Relaxed surfaces of AuPt9Se6As2 (P1)

Miller indices refer to the conventional cell with roughly a = 6.6 Å, b = 4.6 Å, c = 11.1 Å, alpha = 90.0°, beta = 102.6°, gamma = 90.0°. A slab's termination, or an adsorbate's site, needn't be the most stable one. Unless it was free, the lattice is the bulk crystal's, which may come from another functional.

A (001) slab (2 As, 1 Au, 9 Pt and 6 Se atoms), relaxed in PBEsol with the first 6 atoms held:
18
Lattice="4.6448 0 0 -0.0039 6.594 0 0 0 23.5093" pbc="T T F"
Se 0.543 0.236 10.515
As 3.319 4.197 10.56
Pt 1.942 2.238 10.944
Pt 4.207 5.472 12.5
Se 2.886 0.891 12.885
Se 0.957 3.508 12.885
Pt 0.419 0.082 7.304
Se 3.688 4.711 7.441
Se 1.818 2.031 7.486
Pt 2.008 5.551 9.044
Pt 3.476 1.184 9.057
Pt 0.419 3.367 9.061
Au 1.107 6.58 14.444
Pt 4.271 2.225 14.491
Pt 2.673 4.414 14.452
As 1.374 3.002 15.968
Se 4.064 5.651 16.034
Pt 2.753 1.096 16.274

A (001) slab (2 As, 1 Au, 9 Pt and 6 Se atoms), relaxed in PBEsol with the first 6 atoms held:
18
Lattice="4.6448 0 0 -0.0039 6.594 0 0 0 23.5089" pbc="T T F"
As 1.333 3.065 10.621
Se 4.058 5.654 10.593
Pt 2.727 1.104 11.01
Pt 0.416 4.345 12.565
Se 3.669 2.387 12.945
Se 1.79 6.326 12.97
Pt 4.258 5.499 7.324
Se 2.915 0.875 7.465
Se 0.985 3.537 7.453
Au 1.204 0.034 9.087
Pt 4.253 2.221 9.104
Pt 2.654 4.379 9.073
Pt 0.35 1.068 14.525
Pt 1.94 3.284 14.505
Pt 3.508 5.424 14.463
As 3.238 1.849 15.986
Se 0.48 4.52 16.031
Pt 1.879 6.513 16.265

A (10-2) slab (6 As, 3 Au, 27 Pt and 18 Se atoms), relaxed in PBEsol with the first 18 atoms held:
54
Lattice="4.6448 0 0 0.0588 15.355 0 0 0 27.0202" pbc="T T F"
Se 4.109 0.935 11.767
Se 0.594 8.632 11.811
Pt 2.718 2.908 11.973
Pt 2.052 10.568 11.981
Se 1.008 4.641 12.444
Se 3.775 12.273 12.451
Pt 1.993 6.912 12.921
Pt 2.832 14.548 12.915
Au 1.188 1.348 13.522
Pt 3.58 9.028 13.521
Pt 4.258 3.523 14.104
Pt 0.522 11.155 14.104
As 3.37 5.796 14.577
As 1.438 13.434 14.576
Pt 0.472 7.433 15.027
Pt 4.35 15.099 15.027
Se 1.896 9.466 15.215
Se 2.933 1.826 15.253
Se 4.153 5.58 7.121
Se 0.52 13.255 7.186
Pt 2.825 7.58 7.503
Pt 1.959 15.193 7.528
Se 3.596 1.538 7.727
Se 1.132 9.278 7.734
Pt 2.848 3.82 8.314
Pt 1.918 11.551 8.329
Au 1.246 5.978 8.874
Pt 3.506 13.655 8.937
Pt 0.363 0.483 9.499
Pt 4.353 8.196 9.506
As 1.404 2.709 9.912
As 3.352 10.438 9.915
Pt 4.363 4.404 10.387
Pt 0.415 12.093 10.401
Se 2.979 6.487 10.642
Se 1.83 14.143 10.634
Se 0.66 3.967 16.392
Se 4.115 11.631 16.375
Pt 2.099 5.917 16.613
Pt 2.72 13.613 16.617
Se 0.989 0.012 17.129
Se 3.784 7.644 17.132
Pt 2.116 2.247 17.542
Pt 2.694 9.888 17.534
Pt 3.657 4.406 18.106
Au 1.175 12.084 18.158
Pt 0.607 6.508 18.729
Pt 4.225 14.234 18.739
As 3.583 1.205 19.205
As 1.203 8.839 19.202
Pt 0.588 2.87 19.547
Pt 4.2 10.509 19.563
Se 2.011 4.872 19.866
Se 2.878 12.577 19.934

A (101) slab (6 As, 3 Au, 27 Pt and 18 Se atoms), relaxed in PBEsol with the first 18 atoms held:
54
Lattice="4.6448 0 0 0.0472 14.0361 0 0 0 28.655" pbc="T T F"
Pt 4.244 1.352 12.233
Se 0.957 3.438 12.205
Pt 2.774 13.233 12.578
Se 1.841 10.847 12.763
Pt 3.525 9.118 13.037
Se 0.539 7.378 13.267
Pt 4.207 4.983 13.477
As 1.333 0.742 13.847
Pt 2.667 2.802 13.884
Pt 0.418 10.464 14.769
Se 3.716 12.552 14.798
Pt 1.938 8.317 15.085
Se 2.882 5.963 15.278
Au 1.137 4.194 15.587
Se 4.058 2.407 15.829
Pt 0.416 0.053 16.07
As 3.315 9.858 16.355
Pt 1.993 11.92 16.45
Se 0.992 13.306 7.08
Pt 4.321 11.173 7.417
Se 1.881 6.66 7.614
Pt 2.856 8.999 7.714
Se 0.441 3.147 8.098
Pt 3.458 4.901 8.082
Pt 4.291 0.792 8.464
As 1.47 10.569 8.767
Pt 2.697 12.714 8.787
Pt 0.456 6.224 9.663
Se 3.788 8.283 9.787
Pt 1.893 4.059 9.999
Se 2.914 1.773 10.194
Au 1.179 0.013 10.524
Se 4.126 12.267 10.734
Pt 0.487 9.89 10.982
As 3.32 5.611 11.252
Pt 2.007 7.679 11.359
Pt 4.258 5.575 17.32
Se 0.957 7.681 17.33
Pt 2.781 3.356 17.68
Se 1.795 0.985 17.868
Pt 3.548 13.3 18.107
Se 0.538 11.548 18.351
Pt 4.127 9.219 18.585
As 1.424 4.986 18.814
Pt 2.705 7.019 19.019
Pt 0.331 0.543 19.883
Se 3.708 2.701 19.953
Pt 1.943 12.441 20.136
Se 2.828 10.155 20.497
Au 1.068 8.431 20.665
Pt 0.479 4.338 20.874
Se 4.099 6.604 21.015
Pt 1.891 2.12 21.32
As 3.13 0.013 21.36

A (102) slab (6 As, 3 Au, 27 Pt and 18 Se atoms), relaxed in PBEsol with the first 22 atoms held:
54
Lattice="4.6448 0 0 0.0433 18.9213 0 0 0 25.5464" pbc="T T F"
Se 0.957 3.773 10.889
Se 0.539 7.854 10.851
Se 3.716 13.249 10.933
Se 4.105 17.274 10.878
Pt 4.244 1.771 11.479
Pt 0.418 11.229 11.467
Pt 4.207 5.603 11.699
Pt 0.464 15.071 11.744
Pt 1.938 9.248 12.35
Pt 2.77 18.71 12.391
Pt 2.667 3.613 12.678
Pt 1.993 13.085 12.695
As 1.333 1.619 13.197
Se 2.882 7.032 13.169
As 3.315 11.073 13.158
Se 1.837 16.462 13.212
Au 1.137 5.412 13.943
Pt 3.521 14.871 13.941
Se 0.535 13.257 14.631
Se 4.058 3.756 14.657
Se 0.953 9.177 14.669
Se 3.712 18.652 14.712
Se 0.985 17.243 7.049
Se 3.721 7.836 7.07
Pt 0.402 5.899 7.93
Pt 4.299 15.326 7.948
Pt 4.274 0.075 8.045
Pt 0.408 9.563 8.086
Pt 1.919 3.915 8.701
Pt 2.765 13.363 8.74
Pt 2.037 7.707 8.914
Pt 2.669 17.145 8.897
Se 2.938 1.653 9.28
Se 1.807 11.079 9.339
As 3.259 5.711 9.418
As 1.434 15.166 9.452
Au 1.186 0.033 10.176
Pt 3.491 9.483 10.181
Pt 4.222 7.124 15.23
Pt 0.436 16.592 15.226
Pt 0.46 1.552 15.498
Pt 4.131 11.012 15.466
Pt 1.959 14.599 16.128
Pt 2.699 5.109 16.18
Pt 2.724 8.94 16.434
Pt 1.942 18.411 16.455
As 1.3 6.997 16.908
As 3.37 16.475 16.918
Se 1.857 2.902 17.081
Se 2.836 12.431 17.062
Pt 3.515 1.205 17.576
Au 1.12 10.743 17.626
Se 4.325 8.858 18.253
Se 0.324 18.342 18.265
